Relaxed crystal structures

Tl2ZnCrF6 (P4/mmm), relaxed in r2SCAN+U:
{"group": "P4/mmm", "cell": {"a": 4.063, "c": 8.866}, "sites": [["Tl", "2h", 0.5, 0.5, 0.2639], ["Cr", "1a", 0, 0, 0], ["Zn", "1b", 0, 0, 0.5], ["F", "2f", 0, 0.5, 0], ["F", "2e", 0, 0.5, 0.5], ["F", "2g", 0, 0, 0.2702]]}

CrF2 (C2/c), relaxed in r2SCAN+U:
{"group": "C2/c", "cell": {"a": 5.548, "b": 5.538, "c": 5.848, "beta": 111.61}, "sites": [["Cr", "4e", 0, 0.167, 0.25], ["F", "8f", 0.2347, 0.0856, 0.7152]]}

Ra2CrF6 (I4/mmm), relaxed in r2SCAN+U:
{"group": "I4/mmm", "cell": {"a": 4.314, "c": 15.886}, "sites": [["Ra", "4e", 0, 0, 0.351], ["Cr", "2a", 0, 0, 0], ["F", "4c", 0, 0.5, 0], ["F", "4e", 0, 0, 0.1224], ["F", "4d", 0, 0.5, 0.25]]}
